Relaxed structures: P-43m Cu3TaSe4(100) on F-43m GaAs(100)

2 cells of Cu3TaSe4(100) on 4 of GaAs(100), with [011] along [01-1]; the film is strained by +0.5% and +0.5% in the plane and −0.2% along its normal. The learned potential PET-MAD placed the film on the substrate, for up to three pairs of terminations. DFT then relaxed up to 6 Å on each side of the interface, with the rest of the substrate held and the rest of the film rigid, and the same atoms of each slab alone.

The interface (32 As, 24 Cu, 32 Ga, 32 Se and 8 Ta atoms), relaxed in r2SCAN+rVV10:
128
Lattice="0 7.9899 0 -7.9899 0 0 0 0 57.6" pbc="T T F"
Ga 0.001 -0.001 7.063
Ga -3.994 3.994 7.063
As -3.998 1.708 7.157
As -0.006 2.286 7.158
As -0.003 5.703 7.157
As -4.001 6.281 7.158
Ga -5.996 1.995 8.665
Ga -2.002 1.996 8.664
Ga -5.997 5.991 8.664
Ga -2.001 5.99 8.665
As -5.991 3.991 10.112
As -2 3.992 10.113
As -5.995 7.987 10.113
As -1.996 7.986 10.112
Ga -3.995 0 11.52
Ga 0 0 11.52
Ga -3.995 3.995 11.52
Ga 0 3.995 11.52
As -3.995 1.998 12.933
As 0 1.998 12.933
As -3.995 5.992 12.933
As 0 5.992 12.933
Ga -5.992 1.998 14.345
Ga -1.998 1.998 14.345
Ga -5.992 5.992 14.345
Ga -1.998 5.992 14.345
As -5.992 0 15.758
As -1.998 0 15.758
As -5.992 3.995 15.758
As -1.998 3.995 15.758
Ga -3.995 0 17.17
Ga 0 0 17.17
Ga -3.995 3.995 17.17
Ga 0 3.995 17.17
As -3.995 1.998 18.582
As 0 1.998 18.582
As -3.995 5.992 18.582
As 0 5.992 18.582
Ga -5.992 1.998 19.995
Ga -1.998 1.998 19.995
Ga -5.992 5.992 19.995
Ga -1.998 5.992 19.995
As -5.992 0 21.407
As -1.998 0 21.407
As -5.992 3.995 21.407
As -1.998 3.995 21.407
Ga -3.995 0 22.817
Ga 0 0 22.834
Ga -3.995 3.995 22.814
Ga 0 3.995 22.824
As -3.996 1.999 24.22
As -0.001 2.003 24.249
As -3.996 5.992 24.22
As -0.001 5.987 24.249
Ga -5.974 2.05 25.66
Ga -2.019 2.051 25.66
Ga -5.974 5.941 25.66
Ga -2.019 5.941 25.66
As -6.171 0.001 27.055
As -1.824 0.001 27.054
As -5.682 3.995 27.199
As -2.313 3.996 27.198
Ga -0.003 3.996 27.487
Ga -3.997 0 27.944
Cu -0.003 0 28.531
Se -3.999 1.943 29.909
Se -0.004 1.996 29.934
Se -3.999 6.046 29.909
Se -0.003 5.993 29.933
Ta -3.999 3.995 31.215
Ta -0.004 0 31.338
Cu -5.97 1.971 31.308
Cu -2.029 1.97 31.309
Cu -5.969 6.019 31.309
Cu -2.028 6.018 31.308
Se -5.989 0 32.738
Se -5.977 3.994 32.661
Se -2.021 3.994 32.662
Se -2.009 7.988 32.738
Cu -0.004 0 34.109
Cu -3.999 3.995 34.06
Se -3.995 1.993 35.481
Se -0.009 1.999 35.483
Se -4.004 5.994 35.483
Se 0 5.988 35.481
Cu -5.996 1.994 36.884
Cu -2.004 1.994 36.895
Ta -3.999 3.992 36.888
Cu -5.998 5.989 36.895
Cu -2.001 5.989 36.884
Ta -0.004 7.987 36.888
Se -5.995 0.001 38.298
Se -6 3.989 38.296
Se -2 3.996 38.298
Se -2.005 7.984 38.296
Cu -4.001 3.993 39.693
Cu -0.006 7.988 39.693
Se -3.995 1.993 41.09
Se -0.009 1.999 41.092
Se -4.004 5.994 41.092
Se 0 5.988 41.09
Cu -5.996 1.994 42.493
Cu -2.004 1.994 42.504
Ta -3.999 3.992 42.498
Cu -5.998 5.989 42.504
Cu -2.001 5.989 42.493
Ta -0.004 7.987 42.498
Se -5.995 0.001 43.907
Se -6 3.989 43.905
Se -2 3.996 43.907
Se -2.005 7.984 43.905
Cu -4.001 3.993 45.303
Cu -0.006 7.988 45.303
Se -4.001 1.987 46.661
Se -0.007 1.976 46.738
Se -4.003 5.998 46.661
Se -0.006 6.009 46.74
Ta -4.001 3.993 48.043
Cu -5.958 1.946 48.089
Cu -2.046 1.949 48.094
Cu -5.957 6.036 48.096
Cu -2.045 6.037 48.09
Ta -0.006 7.988 48.197
Se -6.031 3.992 49.481
Se -1.972 3.991 49.486
Se -5.976 7.987 49.521
Se -2.024 7.987 49.518
Cu -4.002 3.989 50.611

The strained slab of P-43m Cu3TaSe4(100) alone (24 Cu, 32 Se and 8 Ta atoms), relaxed in r2SCAN+rVV10:
64
Lattice="0 7.9899 0 -7.9899 0 0 0 0 35.84" pbc="T T F"
Cu -0.009 7.987 6.997
Se -3.995 1.983 8.092
Se -0.002 2.023 8.127
Se -3.996 6 8.092
Se -0.002 5.962 8.126
Ta -3.996 3.992 9.434
Cu -5.947 1.955 9.519
Cu -2.044 1.956 9.521
Cu -5.948 6.028 9.519
Cu -2.044 6.028 9.519
Ta -0.001 7.987 9.577
Se -5.99 3.991 10.879
Se -2.004 3.992 10.88
Se -5.982 7.987 10.955
Se -2.01 7.986 10.956
Cu -3.997 3.993 12.282
Cu -0.001 7.987 12.33
Se -3.993 1.991 13.701
Se -0.007 1.997 13.704
Se -7.988 5.986 13.701
Se -4.002 5.992 13.704
Cu -5.994 1.992 15.104
Cu -2.002 1.992 15.115
Ta -3.997 3.99 15.109
Cu -5.996 5.987 15.115
Cu -1.999 5.987 15.104
Ta -0.002 7.985 15.109
Se -5.998 3.987 16.516
Se -1.998 3.994 16.518
Se -5.993 7.989 16.518
Se -2.003 7.982 16.516
Cu -3.999 3.991 17.914
Cu -0.004 7.986 17.914
Se -3.993 1.991 19.31
Se -0.007 1.997 19.313
Se -7.988 5.986 19.31
Se -4.002 5.992 19.313
Cu -5.994 1.992 20.713
Cu -2.002 1.992 20.725
Ta -3.997 3.99 20.718
Cu -5.996 5.987 20.725
Cu -1.999 5.987 20.713
Ta -0.002 7.985 20.718
Se -5.998 3.987 22.126
Se -1.998 3.994 22.128
Se -5.993 7.989 22.128
Se -2.003 7.982 22.126
Cu -3.999 3.991 23.523
Cu -0.004 7.986 23.523
Se -3.999 1.985 24.881
Se -4.001 5.996 24.881
Se -0.005 1.974 24.958
Se -0.004 6.007 24.96
Cu -5.956 1.944 26.31
Cu -2.044 1.947 26.314
Ta -3.999 3.991 26.264
Cu -5.955 6.034 26.317
Cu -2.043 6.035 26.311
Ta -0.004 7.986 26.417
Se -6.029 3.989 27.702
Se -1.97 3.989 27.706
Se -5.974 7.985 27.741
Se -2.022 7.985 27.739
Cu -4 3.987 28.832

The interface (32 As, 24 Cu, 32 Ga, 32 Se and 8 Ta atoms), relaxed in r2SCAN+rVV10:
128
Lattice="0 7.9899 0 -7.9899 0 0 0 0 60.48" pbc="T T F"
As -3.993 1.977 7.026
As -7.988 5.972 7.026
Ga -5.493 1.994 8.811
Ga -2.501 1.994 8.818
Ga -6.496 5.989 8.818
Ga -1.498 5.989 8.811
As -5.992 3.991 10.139
As -1.999 3.994 10.138
As -5.993 7.989 10.138
As -1.997 7.986 10.139
Ga 0 0.022 11.571
Ga -3.995 4.017 11.571
Ga -0.001 3.974 11.57
Ga -3.996 7.969 11.57
As -3.995 1.998 12.986
As 0 1.998 12.986
As -3.995 5.992 12.986
As 0 5.992 12.986
Ga -5.992 1.998 14.398
Ga -1.998 1.998 14.398
Ga -5.992 5.992 14.398
Ga -1.998 5.992 14.398
As -5.992 0 15.81
As -1.998 0 15.81
As -5.992 3.995 15.81
As -1.998 3.995 15.81
Ga -3.995 0 17.223
Ga 0 0 17.223
Ga -3.995 3.995 17.223
Ga 0 3.995 17.223
As -3.995 1.998 18.635
As 0 1.998 18.635
As -3.995 5.992 18.635
As 0 5.992 18.635
Ga -5.992 1.998 20.048
Ga -1.998 1.998 20.048
Ga -5.992 5.992 20.048
Ga -1.998 5.992 20.048
As -5.992 0 21.46
As -1.998 0 21.46
As -5.992 3.995 21.46
As -1.998 3.995 21.46
Ga -3.995 0 22.873
Ga 0 0 22.873
Ga -3.995 3.995 22.873
Ga 0 3.995 22.873
As -7.985 1.998 24.294
As -3.999 1.998 24.274
As -7.98 5.993 24.286
As -4.005 5.993 24.297
Ga -5.972 2 25.71
Ga -2.018 2.001 25.69
Ga -6.01 5.996 25.736
Ga -1.983 5.997 25.689
As -1.998 0.002 27.112
As -2.001 4.002 27.111
As -5.955 0.014 27.169
As -5.954 3.988 27.168
Ga -7.986 0.477 28.446
Ga -7.988 3.526 28.439
Ga -3.949 4.535 28.509
Ga -3.948 7.46 28.506
As -0.435 2.005 30.197
As -3.857 5.999 30.307
Cu -6.551 2.028 31.542
Se -5.891 0.046 32.738
Se -1.865 0.035 32.732
Se -5.891 4.009 32.735
Se -1.859 4.023 32.73
Cu -3.832 0.054 34.134
Cu -3.829 4.001 34.13
Ta -1.859 6.023 34.085
Cu -7.891 0.065 34.16
Ta -5.84 2.028 34.18
Cu -7.888 3.995 34.161
Se -7.858 6.026 35.524
Se -3.863 6.022 35.509
Se -7.837 2.03 35.59
Se -3.827 2.029 35.558
Cu -1.866 6.026 36.915
Cu -5.823 2.032 36.952
Se -5.84 0.03 38.328
Se -1.854 0.036 38.331
Se -5.849 4.031 38.331
Se -1.845 4.024 38.328
Cu -7.841 0.031 39.731
Cu -3.849 0.031 39.742
Ta -5.844 2.029 39.736
Cu -7.843 4.026 39.742
Cu -3.846 4.025 39.731
Ta -1.849 6.024 39.736
Se -7.845 2.025 41.144
Se -3.845 2.033 41.145
Se -7.84 6.028 41.145
Se -3.85 6.02 41.144
Cu -5.846 2.03 42.541
Cu -1.851 6.025 42.541
Se -5.84 0.03 43.938
Se -1.854 0.036 43.94
Se -5.849 4.031 43.94
Se -1.845 4.024 43.938
Cu -7.841 0.031 45.341
Ta -5.844 2.029 45.345
Cu -3.846 4.025 45.341
Ta -1.849 6.024 45.345
Cu -3.849 0.031 45.352
Cu -7.843 4.026 45.352
Se -7.845 2.025 46.753
Se -3.845 2.033 46.755
Se -7.84 6.028 46.755
Se -3.85 6.02 46.753
Cu -5.846 2.03 48.15
Cu -1.851 6.025 48.15
Se -1.853 0.04 49.508
Se -1.851 4.019 49.508
Se -5.846 0.051 49.587
Se -5.847 4.007 49.585
Cu -7.885 0.079 50.938
Cu -3.807 0.078 50.944
Cu -7.886 3.981 50.942
Cu -3.808 3.978 50.937
Ta -1.851 6.025 50.891
Ta -5.846 2.03 51.044
Se -7.811 6.023 52.333
Se -3.881 6.023 52.329
Se -7.864 2.029 52.366
Se -3.826 2.029 52.369
Cu -1.852 6.021 53.459
